Relaxed point defects in Zr3Co4Si4 (I4/mmm)

Each is one defect in a periodic cell, named by the atoms that it adds and removes. Nearby atoms may have rearranged, and its site needn't be the most stable one. Unless it was free, the lattice is the bulk crystal's, which may come from another functional.

One Zr vacancy (Co36Si36Zr26), relaxed in r2SCAN:
98
Lattice="11.1794 0 0 -5.5897 -5.5897 11.2144 0 -22.3589 22.4288" pbc="T T T"
Co 0 -1.873 2.377
Co 3.725 -1.86 2.406
Co 7.454 -1.86 2.406
Si 0 -3.727 3.766
Si 3.724 -3.724 3.76
Si 7.456 -3.724 3.76
Zr 0 -3.759 6.663
Zr 3.696 -3.696 6.658
Zr 7.484 -3.696 6.658
Si -1.869 -5.59 7.483
Si 1.869 -5.59 7.483
Si 5.59 -5.59 7.466
Co 1.864 -7.463 8.815
Co 9.316 -7.463 8.815
Co 5.59 -7.449 8.818
Co 0 -5.59 8.828
Co 3.73 -5.59 8.818
Co 7.449 -5.59 8.818
Si 0 -7.469 10.031
Si 3.725 -7.454 10.03
Si 7.454 -7.454 10.03
Zr -1.868 -9.312 11.236
Zr 1.868 -9.312 11.236
Zr 5.59 -9.319 11.207
Zr -1.86 -5.59 11.207
Zr 1.86 -5.59 11.207
Si 0 -11.179 12.392
Si 3.722 -11.179 12.394
Si 7.457 -11.179 12.394
Si -3.719 -7.46 12.387
Si 0 -7.457 12.394
Si 3.719 -7.46 12.387
Co 0 -13.042 13.621
Co 3.73 -13.044 13.621
Co 7.45 -13.044 13.621
Co -1.862 -11.179 13.621
Co 1.862 -11.179 13.621
Co 5.59 -11.179 13.605
Co -3.73 -9.315 13.621
Co 0 -9.317 13.621
Co 3.73 -9.315 13.621
Si -1.866 -13.045 14.975
Si 1.866 -13.045 14.975
Si 5.59 -13.042 14.98
Zr 0 -14.909 15.782
Zr 3.733 -14.912 15.762
Zr 7.446 -14.912 15.762
Zr -3.729 -11.179 15.782
Zr 0 -11.179 15.778
Zr 3.729 -11.179 15.782
Zr 1.831 -16.769 17.878
Zr 9.348 -16.769 17.878
Zr -1.894 -13.073 17.872
Zr 1.894 -13.073 17.872
Zr 5.59 -13.01 17.878
Si 0 -18.638 18.697
Si 3.777 -18.582 18.678
Si 7.403 -18.582 18.678
Si 3.777 -14.956 18.678
Si 7.403 -14.956 18.678
Si 0 -14.9 18.697
Co 1.874 -18.633 20.029
Co 5.59 -18.632 20.02
Co 9.306 -18.633 20.029
Co 0 -16.769 20.043
Co 3.727 -16.769 20.02
Co 7.453 -16.769 20.02
Co -1.874 -14.906 20.029
Co 1.874 -14.906 20.029
Co 5.59 -14.906 20.02
Si 1.864 -20.495 21.244
Si 5.59 -20.479 21.245
Si 9.315 -20.495 21.244
Si -1.88 -16.769 21.245
Si 1.88 -16.769 21.245
Si 5.59 -16.769 21.236
Zr 0 -22.359 22.441
Zr 0 -18.629 22.421
Zr -3.722 -18.637 22.45
Zr 3.722 -18.637 22.45
Si -1.87 -20.488 23.602
Si 1.87 -20.488 23.602
Si 5.59 -20.491 23.609
Co -1.873 -22.359 24.806
Co 1.873 -22.359 24.806
Co 5.59 -22.359 24.819
Co -3.725 -20.499 24.835
Co 0 -20.486 24.806
Co 3.725 -20.499 24.835
Si 0 -22.359 26.076
Si -3.727 -22.359 26.194
Si 3.727 -22.359 26.194
Zr -1.857 -24.216 26.977
Zr 1.857 -24.216 26.977
Zr 5.59 -24.219 26.996
Co -1.864 -26.075 31.244
Co 1.864 -26.075 31.244
Co 5.59 -26.089 31.246

One Co vacancy (Co35Si36Zr27), relaxed in r2SCAN:
98
Lattice="11.1794 0 0 -5.5897 -5.5897 11.2144 0 -22.3589 22.4288" pbc="T T T"
Co 0 -1.86 2.376
Co 3.74 -1.882 2.394
Co 7.44 -1.882 2.394
Si 3.716 -3.726 3.753
Si 7.463 -3.726 3.753
Zr 0 -3.726 6.651
Zr 3.726 -3.726 6.66
Zr 7.454 -3.726 6.66
Si -1.861 -5.589 7.475
Si 1.861 -5.589 7.475
Si 5.59 -5.586 7.483
Co 1.86 -7.456 8.81
Co 5.59 -7.452 8.824
Co 9.32 -7.456 8.81
Co 0 -5.589 8.822
Co 3.725 -5.58 8.838
Co 7.455 -5.58 8.838
Si 0 -7.453 10.032
Si 3.718 -7.457 10.029
Si 7.461 -7.457 10.029
Zr -1.852 -9.316 11.205
Zr 1.852 -9.316 11.205
Zr 5.59 -9.316 11.21
Zr 5.59 -5.614 11.209
Si 0 -11.171 12.387
Si 3.714 -11.166 12.385
Si 7.465 -11.166 12.385
Si -3.714 -7.467 12.385
Si 0 -7.461 12.387
Si 3.714 -7.467 12.385
Co 0 -13.038 13.605
Co 3.685 -13.003 13.608
Co 7.494 -13.003 13.608
Co -1.85 -11.16 13.609
Co 1.85 -11.16 13.609
Co 5.59 -11.182 13.59
Co -3.728 -9.316 13.61
Co 0 -9.316 13.621
Co 3.728 -9.316 13.61
Si 5.59 -13.104 14.856
Si 5.59 -9.316 14.95
Si -1.849 -13.028 14.955
Si 1.849 -13.028 14.955
Zr 3.714 -14.906 15.741
Zr 7.466 -14.906 15.741
Zr 0 -14.906 15.762
Zr -3.752 -11.196 15.768
Zr 0 -11.163 15.786
Zr 3.752 -11.196 15.768
Zr 5.59 -16.768 17.841
Zr 5.59 -13.044 17.841
Zr 1.864 -16.773 17.865
Zr 9.315 -16.773 17.865
Zr -1.864 -13.039 17.865
Zr 1.864 -13.039 17.865
Si 0 -18.636 18.697
Si 0 -14.906 18.679
Si 3.726 -14.906 18.661
Si 7.453 -14.906 18.661
Co 5.59 -18.633 20.036
Co 0 -16.771 20.039
Co 3.73 -16.766 20.024
Co 7.449 -16.766 20.024
Co -1.865 -14.906 20.024
Co 1.865 -14.906 20.024
Co 5.59 -14.906 20.016
Co 1.865 -18.643 20.052
Co 9.315 -18.643 20.052
Si -1.871 -16.765 21.243
Si 1.871 -16.765 21.243
Si 5.59 -16.769 21.246
Si 1.855 -20.496 21.308
Si 5.59 -20.496 21.256
Si 9.325 -20.496 21.308
Zr 3.719 -22.349 22.448
Zr 7.461 -22.349 22.448
Zr -3.719 -18.642 22.448
Zr 0 -18.608 22.423
Zr 3.719 -18.642 22.448
Si 5.59 -20.496 23.615
Si -1.692 -20.496 23.742
Si 1.692 -20.496 23.742
Co -1.905 -22.398 24.823
Co 1.905 -22.398 24.823
Co 5.59 -22.364 24.819
Co -3.698 -20.496 24.81
Co 3.698 -20.496 24.81
Si 0 -22.298 26.07
Si 3.74 -22.373 26.169
Si 7.439 -22.373 26.169
Zr -1.838 -24.206 26.983
Zr 1.838 -24.206 26.983
Zr 5.59 -24.238 27.001
Si -1.861 -24.223 29.904
Si 1.861 -24.223 29.904
Co -1.872 -26.085 31.261
Co 1.872 -26.085 31.261
Co 5.59 -26.085 31.262

One Si vacancy (Co36Si35Zr27), relaxed in r2SCAN:
98
Lattice="11.1794 0 0 -5.5897 -5.5897 11.2144 0 -22.3589 22.4288" pbc="T T T"
Co 0 -1.864 2.412
Co 3.726 -1.863 2.392
Co 7.453 -1.863 2.392
Si 0 -3.728 3.759
Zr 3.723 -3.723 6.648
Zr 7.456 -3.723 6.648
Zr 0 -3.702 6.692
Si 5.59 -5.59 7.447
Si 1.863 -5.59 7.472
Si 9.316 -5.59 7.472
Co 1.876 -7.45 8.827
Co 5.59 -7.446 8.809
Co 9.303 -7.45 8.827
Co 0 -5.59 8.83
Co 3.734 -5.59 8.809
Co 7.446 -5.59 8.809
Si 0 -7.485 10.019
Si 3.74 -7.439 10.04
Si 7.439 -7.439 10.04
Zr 1.892 -9.287 11.206
Zr 5.59 -9.312 11.208
Zr 9.287 -9.287 11.206
Zr -1.868 -5.59 11.208
Zr 1.868 -5.59 11.208
Si 0 -11.179 12.198
Si 3.733 -11.179 12.388
Si 7.447 -11.179 12.388
Si -3.735 -7.444 12.396
Si 0 -7.447 12.388
Si 3.735 -7.444 12.396
Co 0 -13.012 13.55
Co -1.832 -11.179 13.55
Co 1.832 -11.179 13.55
Co 0 -9.347 13.55
Co 3.727 -13.043 13.606
Co 7.453 -13.043 13.606
Co 5.59 -11.179 13.616
Co -3.727 -9.316 13.606
Co 3.727 -9.316 13.606
Si -1.853 -13.033 14.933
Si 1.853 -13.033 14.933
Si -1.853 -9.326 14.933
Si 1.853 -9.326 14.933
Si 5.59 -13.041 14.973
Zr 0 -14.893 15.768
Zr 3.723 -14.902 15.79
Zr 7.457 -14.902 15.79
Zr -3.714 -11.179 15.768
Zr 0 -11.179 15.765
Zr 3.714 -11.179 15.768
Zr 1.888 -16.769 17.906
Zr 5.59 -16.769 17.882
Zr 9.291 -16.769 17.906
Zr 5.59 -13.068 17.906
Zr -1.866 -13.046 17.862
Zr 1.866 -13.046 17.862
Si 3.735 -18.623 18.723
Si 7.444 -18.623 18.723
Si -3.735 -14.915 18.723
Si 0 -14.906 18.687
Si 3.735 -14.915 18.723
Co 1.86 -18.645 20.041
Co 9.319 -18.645 20.041
Co 0 -16.769 20.044
Co -1.86 -14.893 20.041
Co 1.86 -14.893 20.041
Co 5.59 -18.539 20.095
Co 3.82 -16.769 20.095
Co 7.36 -16.769 20.095
Co 5.59 -14.999 20.095
Si 5.59 -20.463 21.233
Si -1.895 -16.769 21.233
Si 1.895 -16.769 21.233
Si 1.85 -20.509 21.254
Si 9.33 -20.509 21.254
Zr 0 -22.359 22.435
Zr 3.698 -18.661 22.42
Zr 7.482 -18.661 22.42
Zr 0 -18.637 22.422
Si -1.855 -20.504 23.611
Si 1.855 -20.504 23.611
Si 5.59 -20.502 23.603
Co -1.864 -22.359 24.84
Co 1.864 -22.359 24.84
Co 5.59 -22.359 24.83
Co -3.726 -20.496 24.82
Co 0 -20.495 24.84
Co 3.726 -20.496 24.82
Si -3.728 -22.359 26.188
Si 0 -22.359 26.193
Si 3.728 -22.359 26.188
Zr -1.867 -24.226 27.004
Zr 1.867 -24.226 27.004
Zr 5.59 -24.235 26.982
Si 5.59 -24.222 29.901
Co 5.59 -26.093 31.238
Co -1.876 -26.089 31.256
Co 1.876 -26.089 31.256
